Relaxed structures from a DFT study of these cases:
- isopropoxodimethylaluminium adsorbed on a full inhibitor layer of acetic acid (bound by AcOH → C2H3O2* + ½ H2; 6.7 per nm²) on bare Cu(111)
- the reaction [C2H3O2]* + AlMe2(OiPr) → Me* + [C2H3O2]AlMe(OiPr)* (AlMe2(OiPr) = isopropoxodimethylaluminium) at a full inhibitor layer of acetic acid (bound by AcOH → C2H3O2* + ½ H2; 6.7 per nm²) on bare Cu(111)
- the reaction AlMe2(OiPr) → AlMe(OiPr)* + Me* (AlMe2(OiPr) = isopropoxodimethylaluminium) at a full inhibitor layer of acetic acid (bound by AcOH → C2H3O2* + ½ H2; 6.7 per nm²) on bare Cu(111)
- the reaction AlMe2(OiPr) → C5H12AlO* + H* (by C-H scission; AlMe2(OiPr) = isopropoxodimethylaluminium) at a full inhibitor layer of acetic acid (bound by AcOH → C2H3O2* + ½ H2; 6.7 per nm²) on bare Cu(111)
- isopropoxodimethylaluminium adsorbed on a full inhibitor layer of acetic acid (bound by AcOH → C2H3O2* + ½ H2; 6.7 per nm²), less one molecule per cell, on bare Cu(111)
- the reaction [C2H3O2]* + AlMe2(OiPr) → Me* + [C2H3O2]AlMe(OiPr)* (AlMe2(OiPr) = isopropoxodimethylaluminium) at a full inhibitor layer of acetic acid (bound by AcOH → C2H3O2* + ½ H2; 6.7 per nm²), less one molecule per cell, on bare Cu(111)
- the reaction AlMe2(OiPr) → AlMe(OiPr)* + Me* (AlMe2(OiPr) = isopropoxodimethylaluminium) at a full inhibitor layer of acetic acid (bound by AcOH → C2H3O2* + ½ H2; 6.7 per nm²), less one molecule per cell, on bare Cu(111)
- the reaction AlMe2(OiPr) → C5H12AlO* + H* (by C-H scission; AlMe2(OiPr) = isopropoxodimethylaluminium) at a full inhibitor layer of acetic acid (bound by AcOH → C2H3O2* + ½ H2; 6.7 per nm²), less one molecule per cell, on bare Cu(111)

They can include metastable forms and reference structures, such as a clean host or a free molecule. Learned potentials proposed many of the starting structures, and made any amorphous part.

A slab (C18Cu108H27O18), relaxed in r2SCAN+rVV10 with the first 54 atoms held:
171
Lattice="13.0813 0 0 -6.5407 11.3288 0 0 0 25" pbc="T T F"
Cu 2.907 0 6
Cu 7.267 0 6
Cu 11.628 0 6
Cu 0.727 1.259 6
Cu 5.087 1.259 6
Cu 9.448 1.259 6
Cu -1.454 2.518 6
Cu 2.907 2.518 6
Cu 7.267 2.518 6
Cu 0.727 3.776 6
Cu 5.087 3.776 6
Cu 9.448 3.776 6
Cu -1.454 5.035 6
Cu 2.907 5.035 6
Cu 7.267 5.035 6
Cu -3.634 6.294 6
Cu 0.727 6.294 6
Cu 5.087 6.294 6
Cu -1.454 7.553 6
Cu 2.907 7.553 6
Cu 7.267 7.553 6
Cu -3.634 8.811 6
Cu 0.727 8.811 6
Cu 5.087 8.811 6
Cu -5.814 10.07 6
Cu -1.453 10.07 6
Cu 2.907 10.07 6
Cu 1.454 0 8.056
Cu 5.814 0 8.056
Cu 10.174 0 8.056
Cu -0.727 1.259 8.056
Cu 3.634 1.259 8.056
Cu 7.994 1.259 8.056
Cu 1.454 2.518 8.056
Cu 5.814 2.518 8.056
Cu 10.174 2.518 8.056
Cu -0.727 3.776 8.056
Cu 3.634 3.776 8.056
Cu 7.994 3.776 8.056
Cu -2.907 5.035 8.056
Cu 1.454 5.035 8.056
Cu 5.814 5.035 8.056
Cu -0.727 6.294 8.056
Cu 3.634 6.294 8.056
Cu 7.994 6.294 8.056
Cu -2.907 7.553 8.056
Cu 1.454 7.553 8.056
Cu 5.814 7.553 8.056
Cu -5.087 8.811 8.056
Cu -0.727 8.811 8.056
Cu 3.634 8.811 8.056
Cu -2.907 10.07 8.056
Cu 1.454 10.07 8.056
Cu 5.814 10.07 8.056
Cu 2.17 1.244 10.072
Cu 6.564 1.24 10.085
Cu 10.874 1.228 10.078
Cu -0.011 2.523 10.064
Cu 4.344 2.513 10.084
Cu 8.719 2.48 10.09
Cu 2.171 3.762 10.136
Cu 6.532 3.761 10.096
Cu 10.865 3.77 10.075
Cu 0.017 5.018 10.119
Cu 4.341 5.018 10.133
Cu 8.693 5.021 10.107
Cu -2.187 6.299 10.109
Cu 6.523 6.289 10.074
Cu 8.73 7.531 10.094
Cu 6.52 8.816 10.093
Cu -4.371 10.027 10.111
Cu 4.338 10.023 10.118
Cu -2.18 11.291 10.06
Cu 6.538 11.326 10.061
Cu 2.181 6.288 10.162
Cu 0.001 7.524 10.159
Cu 4.347 7.54 10.164
Cu -2.187 8.794 10.163
Cu 2.151 8.783 10.161
Cu -0.004 10.042 10.158
Cu 2.167 11.294 10.168
Cu 5.101 1.227 11.997
Cu 11.588 2.512 12.045
Cu 7.268 7.578 12.039
Cu 11.634 0.001 12.051
Cu 0.674 1.278 12.061
Cu 2.929 2.436 12.126
Cu 7.289 2.505 12.106
Cu 5.092 3.677 12.13
Cu 9.442 3.758 12.115
Cu -1.484 4.977 12.067
Cu 7.222 5.073 12.111
Cu 9.427 6.237 12.136
Cu 5.088 6.271 12.144
Cu -5.813 10.149 12.11
Cu -3.64 11.314 12.051
Cu 7.256 0.001 12.205
Cu 9.504 1.219 12.178
Cu 0.687 3.708 12.184
Cu 2.913 4.969 12.182
Cu 0.702 6.206 12.2
Cu -1.482 7.502 12.173
Cu 2.923 7.52 12.215
Cu -3.693 8.786 12.207
Cu 0.698 8.781 12.22
Cu 5.152 8.802 12.215
Cu 2.93 10.048 12.178
Cu -1.513 10.075 12.173
O 8.284 3.272 13.811
O 6.132 5.707 13.861
O 2.796 1.91 14.045
O 0.661 2.586 13.974
O 6.92 10.651 14.016
O 6.721 0.525 14.07
O 5.321 3.636 14.116
O 2.778 4.906 14.142
O 0.742 5.848 14.141
O 9.164 6.203 14.077
O -1.475 7.641 14.113
O -4.22 8.43 14.106
O 3.08 9.962 14.111
O -1.758 10.721 14.054
O 9.592 1.493 14.168
O 3.065 7.718 14.164
O 0.436 8.806 14.182
O 5.74 8.754 14.165
C 5.64 0.143 14.605
C 1.685 2.141 14.588
C 8.89 2.435 14.581
C 5.692 4.736 14.577
C 1.76 5.378 14.717
C -4.101 7.301 14.665
C -0.565 8.265 14.72
C 3.086 8.854 14.711
C 6.36 9.723 14.674
H 5.038 1.712 15.85
C 5.332 0.666 15.979
C 1.561 1.84 16.053
C 8.728 2.666 16.052
C 5.64 4.978 16.055
H 1.683 0.763 16.175
C 1.738 5.373 16.222
H 5.131 5.926 16.233
C 8.826 7.25 16.161
C -0.72 8.373 16.213
C 3.101 8.894 16.214
C 6.441 9.824 16.173
H 7.663 2.654 16.287
H 9.108 3.661 16.293
H 4.51 0.116 16.43
H 0.594 2.149 16.442
H 6.661 5.067 16.434
H 7.77 7.078 16.379
H -1.736 8.696 16.437
H -5.597 9.942 16.464
H 5.902 10.718 16.491
H 6.222 0.629 16.608
H 9.252 1.907 16.626
H 2.371 2.328 16.595
H 5.127 4.167 16.566
H 2.588 4.829 16.627
H 0.802 4.937 16.573
H -3.674 6.427 16.573
H 1.775 6.407 16.566
H 3.728 8.096 16.609
H -3.964 8.193 16.616
H 2.08 8.731 16.561
H -0.008 9.078 16.637
H 3.437 9.866 16.569
H -0.577 7.386 16.657
H 6.015 8.948 16.653

A slab (AlC23Cu108H40O19), relaxed in r2SCAN+rVV10 with the first 54 atoms held:
191
Lattice="13.0813 0 0 -6.5407 11.3288 0 0 0 27.5" pbc="T T F"
Cu 2.907 0 6
Cu 7.267 0 6
Cu 11.628 0 6
Cu 0.727 1.259 6
Cu 5.087 1.259 6
Cu 9.448 1.259 6
Cu -1.454 2.518 6
Cu 2.907 2.518 6
Cu 7.267 2.518 6
Cu 0.727 3.776 6
Cu 5.087 3.776 6
Cu 9.448 3.776 6
Cu -1.454 5.035 6
Cu 2.907 5.035 6
Cu 7.267 5.035 6
Cu -3.634 6.294 6
Cu 0.727 6.294 6
Cu 5.087 6.294 6
Cu -1.454 7.553 6
Cu 2.907 7.553 6
Cu 7.267 7.553 6
Cu -3.634 8.811 6
Cu 0.727 8.811 6
Cu 5.087 8.811 6
Cu -5.814 10.07 6
Cu -1.453 10.07 6
Cu 2.907 10.07 6
Cu 1.454 0 8.055
Cu 5.814 0 8.055
Cu 10.174 0 8.055
Cu -0.727 1.259 8.055
Cu 3.634 1.259 8.055
Cu 7.994 1.259 8.055
Cu 1.454 2.518 8.055
Cu 5.814 2.518 8.055
Cu 10.174 2.518 8.055
Cu -0.727 3.776 8.055
Cu 3.634 3.776 8.055
Cu 7.994 3.776 8.055
Cu -2.907 5.035 8.055
Cu 1.454 5.035 8.055
Cu 5.814 5.035 8.055
Cu -0.727 6.294 8.055
Cu 3.634 6.294 8.055
Cu 7.994 6.294 8.055
Cu -2.907 7.553 8.055
Cu 1.454 7.553 8.055
Cu 5.814 7.553 8.055
Cu -5.087 8.811 8.055
Cu -0.727 8.811 8.055
Cu 3.634 8.811 8.055
Cu -2.907 10.07 8.055
Cu 1.454 10.07 8.055
Cu 5.814 10.07 8.055
Cu -0.001 2.492 10.048
Cu 2.19 1.234 10.087
Cu 6.521 1.233 10.107
Cu 10.9 1.24 10.113
Cu 4.336 2.501 10.134
Cu 8.712 2.493 10.069
Cu 6.533 3.736 10.089
Cu 2.162 3.756 10.138
Cu 10.888 3.753 10.069
Cu 0.006 5.018 10.097
Cu 4.335 5.032 10.128
Cu 8.683 5.017 10.104
Cu -2.183 6.266 10.117
Cu 6.513 6.262 10.12
Cu -0.018 7.5 10.11
Cu 8.707 7.54 10.099
Cu -2.194 8.783 10.142
Cu 2.189 8.793 10.101
Cu 6.519 8.754 10.125
Cu -4.351 10.046 10.106
Cu -0.022 10.032 10.062
Cu -2.199 11.312 10.143
Cu 2.155 11.285 10.112
Cu 6.515 11.29 10.063
Cu 2.173 6.291 10.15
Cu 4.35 7.546 10.186
Cu 4.349 10.042 10.16
Cu 0.715 1.21 12.006
Cu 0.709 8.743 12.027
Cu 7.265 10.048 12.043
Cu 9.456 1.24 12.072
Cu 7.313 2.451 12.106
Cu 11.619 2.519 12.114
Cu 0.649 3.698 12.123
Cu 5.095 3.742 12.092
Cu 9.449 3.765 12.086
Cu -1.481 4.98 12.13
Cu 7.271 4.969 12.144
Cu 9.447 6.228 12.103
Cu 7.29 7.475 12.148
Cu -1.458 10.028 12.128
Cu 0.689 11.244 12.098
Cu 11.64 0.025 12.157
Cu 5.08 1.275 12.16
Cu 2.871 2.491 12.175
Cu 2.883 5.008 12.153
Cu 0.689 6.243 12.186
Cu 5.066 6.323 12.19
Cu -1.486 7.491 12.179
Cu 2.888 7.586 12.199
Cu -3.65 8.778 12.165
Cu 2.881 10.085 12.187
Cu -3.663 11.298 12.189
Cu 5.14 8.841 12.262
C -0.615 3.311 13.839
O 6.263 4.215 13.789
O -0.301 10.57 13.845
O 8.255 1.829 13.914
O 11.872 0.138 14.117
O 2.575 2.338 14.124
O 2.666 4.98 14.083
O 0.663 5.971 14.148
O 7.646 7.156 14.086
O -1.343 7.752 14.138
O 2.728 7.855 14.133
O -3.898 8.78 14.112
O 2.555 0.098 14.15
O 5.287 1.239 14.165
H -1.163 2.449 14.243
H 0.411 3.196 14.215
O 5.113 6.094 14.176
O 5.506 9.23 14.216
O 2.663 10.096 14.179
H -1.018 4.22 14.284
C 5.551 4.995 14.545
C 5.75 0.16 14.592
C 2.503 1.224 14.709
O 9.35 3.589 14.7
C 1.65 5.395 14.691
C 8.318 8.054 14.666
C 2.636 8.958 14.728
C 5.436 10.371 14.744
C 8.859 2.41 14.839
O -2.525 6.027 14.89
C -1.742 7.049 15.066
H 4.373 3.733 15.685
H 9.055 0.609 15.907
C 5.192 4.431 15.883
Al 9.946 4.743 15.998
C 9.012 1.673 16.134
C 8.077 8.288 16.131
C -0.846 11.197 16.063
C 2.298 1.268 16.202
C 1.564 5.156 16.174
C 2.459 8.878 16.223
H -1.676 10.502 16.221
C 5.49 10.477 16.246
H 6.023 3.872 16.307
H 1.292 1.649 16.396
H 0.587 4.727 16.408
H 7.07 7.978 16.397
H 1.467 8.469 16.422
H -4.841 9.34 16.357
H 0.071 10.707 16.387
H 2.359 4.494 16.505
C -1.329 7.383 16.467
H -0.687 8.258 16.465
H 6.441 10.927 16.534
H 2.408 0.282 16.648
H 5.512 0.776 16.635
H 4.848 5.21 16.56
H 3.19 8.181 16.634
H 4.699 11.145 16.585
H 8.127 1.866 16.747
H 3.002 1.967 16.652
H 9.898 2.001 16.677
H 7.593 5.593 16.653
H 1.65 6.11 16.697
H -4.302 7.695 16.714
H 5.393 9.504 16.719
H 2.552 9.849 16.703
O -1.768 4.124 16.863
H -0.813 6.523 16.894
H -2.208 7.574 17.086
C 8.441 5.153 17.178
H -0.941 1.766 17.612
H 8.082 4.232 17.654
H 8.701 5.828 18
H 0.291 2.931 18.108
C -1.72 3.691 18.206
C -0.712 2.558 18.327
H 10.373 3.31 18.518
H -0.374 5.241 18.868
C -1.356 4.841 19.137
H -2.089 5.645 19.068
H -0.711 2.132 19.333
H -1.314 4.502 20.175

A slab (AlC23Cu108H40O19), relaxed in r2SCAN+rVV10 with the first 54 atoms held:
191
Lattice="13.0813 0 0 -6.5407 11.3288 0 0 0 27.5" pbc="T T F"
Cu 2.907 0 6
Cu 7.267 0 6
Cu 11.628 0 6
Cu 0.727 1.259 6
Cu 5.087 1.259 6
Cu 9.448 1.259 6
Cu -1.454 2.518 6
Cu 2.907 2.518 6
Cu 7.267 2.518 6
Cu 0.727 3.776 6
Cu 5.087 3.776 6
Cu 9.448 3.776 6
Cu -1.454 5.035 6
Cu 2.907 5.035 6
Cu 7.267 5.035 6
Cu -3.634 6.294 6
Cu 0.727 6.294 6
Cu 5.087 6.294 6
Cu -1.454 7.553 6
Cu 2.907 7.553 6
Cu 7.267 7.553 6
Cu -3.634 8.811 6
Cu 0.727 8.811 6
Cu 5.087 8.811 6
Cu -5.814 10.07 6
Cu -1.453 10.07 6
Cu 2.907 10.07 6
Cu 1.454 0 8.055
Cu 5.814 0 8.055
Cu 10.174 0 8.055
Cu -0.727 1.259 8.055
Cu 3.634 1.259 8.055
Cu 7.994 1.259 8.055
Cu 1.454 2.518 8.055
Cu 5.814 2.518 8.055
Cu 10.174 2.518 8.055
Cu -0.727 3.776 8.055
Cu 3.634 3.776 8.055
Cu 7.994 3.776 8.055
Cu -2.907 5.035 8.055
Cu 1.454 5.035 8.055
Cu 5.814 5.035 8.055
Cu -0.727 6.294 8.055
Cu 3.634 6.294 8.055
Cu 7.994 6.294 8.055
Cu -2.907 7.553 8.055
Cu 1.454 7.553 8.055
Cu 5.814 7.553 8.055
Cu -5.087 8.811 8.055
Cu -0.727 8.811 8.055
Cu 3.634 8.811 8.055
Cu -2.907 10.07 8.055
Cu 1.454 10.07 8.055
Cu 5.814 10.07 8.055
Cu 0.004 2.5 10.045
Cu 2.191 1.236 10.082
Cu 6.509 1.207 10.097
Cu 10.896 1.254 10.111
Cu 4.345 2.495 10.145
Cu 8.71 2.495 10.067
Cu 6.515 3.747 10.057
Cu 2.173 3.769 10.128
Cu 10.877 3.767 10.081
Cu 0.005 5.037 10.096
Cu 4.338 5.03 10.128
Cu 8.694 5.012 10.115
Cu -2.188 6.261 10.147
Cu 6.512 6.26 10.081
Cu -4.353 7.542 10.081
Cu -0.015 7.514 10.118
Cu -2.193 8.767 10.119
Cu 2.191 8.803 10.112
Cu 6.532 8.775 10.083
Cu -4.357 10.047 10.129
Cu -0.002 10.056 10.082
Cu 4.352 10.065 10.119
Cu -2.205 11.32 10.128
Cu 2.154 11.306 10.142
Cu 6.532 11.294 10.068
Cu 2.181 6.301 10.15
Cu 4.347 7.548 10.159
Cu 0.735 1.223 12.009
Cu 7.245 2.44 12.011
Cu 7.27 7.488 12.039
Cu 11.642 0.072 12.128
Cu 9.438 1.264 12.111
Cu -1.426 2.54 12.09
Cu 0.682 3.743 12.104
Cu 5.072 3.73 12.121
Cu 9.417 3.757 12.121
Cu 7.214 4.934 12.092
Cu 9.421 6.237 12.126
Cu 0.701 8.8 12.062
Cu -1.451 10.024 12.068
Cu 7.264 10.024 12.089
Cu 5.081 1.214 12.203
Cu 2.872 2.491 12.154
Cu -1.464 4.979 12.158
Cu 2.904 5.022 12.163
Cu 0.728 6.289 12.179
Cu 5.072 6.337 12.17
Cu -1.457 7.526 12.206
Cu 2.902 7.62 12.222
Cu -3.617 8.797 12.185
Cu 5.129 8.846 12.153
Cu 2.93 10.107 12.17
Cu -3.652 11.287 12.195
Cu 0.707 11.278 12.217
C -0.628 3.504 13.794
O 6.217 4.235 13.812
O 8.189 6.686 13.762
O 9.212 2.699 13.881
O 6.192 9.434 13.933
O 12.143 0.259 14.077
O 2.482 2.318 14.067
O 2.798 5.038 14.112
O 0.829 6.105 14.133
O -1.835 6.717 14.053
O 3.123 10.146 14.137
O 2.624 0.081 14.159
O 5.286 1.318 14.179
H -1.112 2.605 14.202
H 0.405 3.451 14.17
H -1.089 4.384 14.25
O 5.334 6.261 14.162
O 2.906 7.92 14.187
O -3.933 8.657 14.182
O 0.56 11.327 14.201
C 5.742 5.161 14.574
C 8.521 7.646 14.551
C 5.986 10.509 14.592
C 2.547 1.221 14.69
C 1.817 5.556 14.704
C 2.998 9.046 14.741
C 6.192 0.667 14.766
H -0.001 8.508 14.791
H -1.604 9.208 15.039
C 9.545 2.943 15.067
C -1.54 7.108 15.201
O 9.79 4.137 15.445
C -0.905 8.448 15.402
H 9.432 0.865 15.547
C 9.667 1.81 16.035
C 5.674 4.821 16.031
C 8.073 7.503 15.969
H 6.996 7.687 15.975
H 4.936 4.021 16.136
C 6.264 10.472 16.065
C 2.489 1.32 16.188
C 1.755 5.468 16.2
C 2.916 9.08 16.246
H -5.745 10.322 16.196
C 6.169 0.678 16.275
O -1.805 6.422 16.252
H 8.233 6.484 16.309
H 10.689 1.81 16.424
H 6.638 4.434 16.365
H 12.499 0.072 16.541
H 1.502 1.69 16.472
H 3.221 2.055 16.523
H 0.987 4.733 16.467
H -0.673 8.625 16.45
H 1.862 9.009 16.525
H 5.753 9.623 16.52
H 5.256 0.187 16.615
H 6.136 1.708 16.633
H 2.714 5.171 16.619
H 5.376 5.679 16.627
H 1.433 6.425 16.613
H -4.504 8.21 16.623
H 3.314 10.012 16.641
H 7.035 0.163 16.683
H 2.671 0.358 16.663
H 3.433 8.22 16.672
H 9.004 1.989 16.886
Al -2.501 4.893 16.891
O -1.194 3.869 17.396
H 8.232 5.009 18.024
H -0.106 1.673 18.339
H 1.137 2.936 18.343
C 9.26 5.262 18.3
H 9.25 6.313 18.601
C 0.226 2.588 18.834
C -0.849 3.657 18.751
H 0.501 5.332 18.884
H 9.486 4.683 19.202
H -1.732 3.294 19.303
C -0.38 4.951 19.406
H -1.159 5.715 19.365
H 0.464 2.35 19.874
H -0.119 4.79 20.455

A slab (C18Cu108H27O18), relaxed in r2SCAN+rVV10 with the first 54 atoms held:
171
Lattice="13.0813 0 0 -6.5407 11.3288 0 0 0 25" pbc="T T F"
Cu 2.907 0 6
Cu 7.267 0 6
Cu 11.628 0 6
Cu 0.727 1.259 6
Cu 5.087 1.259 6
Cu 9.448 1.259 6
Cu -1.454 2.518 6
Cu 2.907 2.518 6
Cu 7.267 2.518 6
Cu 0.727 3.776 6
Cu 5.087 3.776 6
Cu 9.448 3.776 6
Cu -1.454 5.035 6
Cu 2.907 5.035 6
Cu 7.267 5.035 6
Cu -3.634 6.294 6
Cu 0.727 6.294 6
Cu 5.087 6.294 6
Cu -1.454 7.553 6
Cu 2.907 7.553 6
Cu 7.267 7.553 6
Cu -3.634 8.811 6
Cu 0.727 8.811 6
Cu 5.087 8.811 6
Cu -5.814 10.07 6
Cu -1.453 10.07 6
Cu 2.907 10.07 6
Cu 1.454 0 8.056
Cu 5.814 0 8.056
Cu 10.174 0 8.056
Cu -0.727 1.259 8.056
Cu 3.634 1.259 8.056
Cu 7.994 1.259 8.056
Cu 1.454 2.518 8.056
Cu 5.814 2.518 8.056
Cu 10.174 2.518 8.056
Cu -0.727 3.776 8.056
Cu 3.634 3.776 8.056
Cu 7.994 3.776 8.056
Cu -2.907 5.035 8.056
Cu 1.454 5.035 8.056
Cu 5.814 5.035 8.056
Cu -0.727 6.294 8.056
Cu 3.634 6.294 8.056
Cu 7.994 6.294 8.056
Cu -2.907 7.553 8.056
Cu 1.454 7.553 8.056
Cu 5.814 7.553 8.056
Cu -5.087 8.811 8.056
Cu -0.727 8.811 8.056
Cu 3.634 8.811 8.056
Cu -2.907 10.07 8.056
Cu 1.454 10.07 8.056
Cu 5.814 10.07 8.056
Cu 4.34 0.002 10.126
Cu 2.187 1.238 10.098
Cu 6.52 1.232 10.136
Cu 10.879 1.224 10.1
Cu 0.009 2.52 10.08
Cu 8.701 2.485 10.079
Cu 6.528 3.735 10.09
Cu 2.182 3.764 10.125
Cu 10.87 3.769 10.079
Cu -0.02 5.022 10.085
Cu 4.355 5.029 10.111
Cu 8.689 5.017 10.123
Cu -2.205 6.286 10.098
Cu 2.18 6.287 10.116
Cu 6.519 6.267 10.087
Cu -4.351 7.547 10.096
Cu -0.004 7.52 10.101
Cu 4.34 7.556 10.143
Cu -2.193 8.786 10.116
Cu 2.189 8.811 10.101
Cu 6.538 8.775 10.085
Cu -4.358 10.052 10.133
Cu 0.005 10.069 10.089
Cu 4.361 10.068 10.126
Cu 6.538 11.303 10.08
Cu 4.339 2.499 10.161
Cu 2.163 11.306 10.165
Cu -1.451 2.527 12.046
Cu 0.709 1.273 12.052
Cu 7.259 2.451 12.123
Cu 5.068 3.727 12.126
Cu 0.665 3.766 12.139
Cu 9.429 3.751 12.121
Cu -1.534 4.963 12.097
Cu 2.95 5.028 12.123
Cu 7.206 4.957 12.129
Cu 9.41 6.239 12.139
Cu 0.712 6.255 12.116
Cu 5.069 6.374 12.135
Cu 7.289 7.504 12.063
Cu -1.424 7.576 12.15
Cu 0.705 8.785 12.073
Cu 5.12 8.835 12.141
Cu -1.45 10.039 12.077
Cu 7.268 10.035 12.092
Cu 11.664 0.077 12.159
Cu 5.08 1.212 12.21
Cu 9.479 1.235 12.161
Cu 2.856 2.496 12.188
Cu 2.856 7.572 12.178
Cu -3.602 8.803 12.199
Cu 2.956 10.07 12.178
Cu 0.717 11.249 12.213
Cu -3.661 11.298 12.184
O 8.753 2.524 13.605
O -1.878 6.262 13.591
O 5.994 4.348 13.802
O 0.697 5.048 13.835
O 8.117 6.72 13.784
O 6.306 9.362 13.858
O 2.551 0.052 14.132
O 12.19 0.153 14.122
O 2.431 2.291 14.116
O 2.907 4.997 14.104
O 5.246 6.428 14.124
O 2.257 7.846 14.096
O 3.181 9.883 14.148
O 5.301 1.265 14.174
O -3.775 8.564 14.201
O 0.579 11.277 14.189
C 1.753 4.978 14.57
C 5.57 5.302 14.558
C 8.662 7.567 14.587
C 5.997 10.371 14.585
C 2.464 1.172 14.702
C 2.664 8.88 14.706
C 6.223 0.633 14.761
C 8.879 2.689 14.943
C -1.655 6.069 14.894
H -0.038 7.427 15.106
H 9.726 0.751 15.237
H 10.886 2.067 15.181
H -1.62 8.151 15.373
O -1.952 5.039 15.458
C 9.899 1.782 15.553
O 8.22 3.494 15.555
C -1.019 7.259 15.562
C 1.547 4.909 16.049
C 5.485 4.993 16.016
C 8.489 7.278 16.045
H 4.873 4.096 16.129
C 6.091 10.177 16.067
C 2.372 1.197 16.204
H 8.815 6.255 16.245
C 2.508 8.9 16.202
C 6.256 0.718 16.264
H 0.568 4.494 16.282
H 7.423 7.33 16.274
H 5.562 9.263 16.339
H 7.142 10.037 16.328
H 6.484 4.75 16.38
H 1.589 5.93 16.438
H 1.446 8.827 16.444
H 1.391 1.58 16.495
H 6.387 1.765 16.545
H 2.348 4.336 16.511
H 2.519 0.204 16.62
H 3.124 1.884 16.594
H 9.879 1.88 16.637
H 5.048 5.823 16.566
H -0.914 7.083 16.631
H 3.004 8.026 16.63
H 2.917 9.813 16.626
H 5.684 11.032 16.602
H 7.071 0.125 16.67
H 5.302 0.375 16.667
H -4.042 7.989 16.657
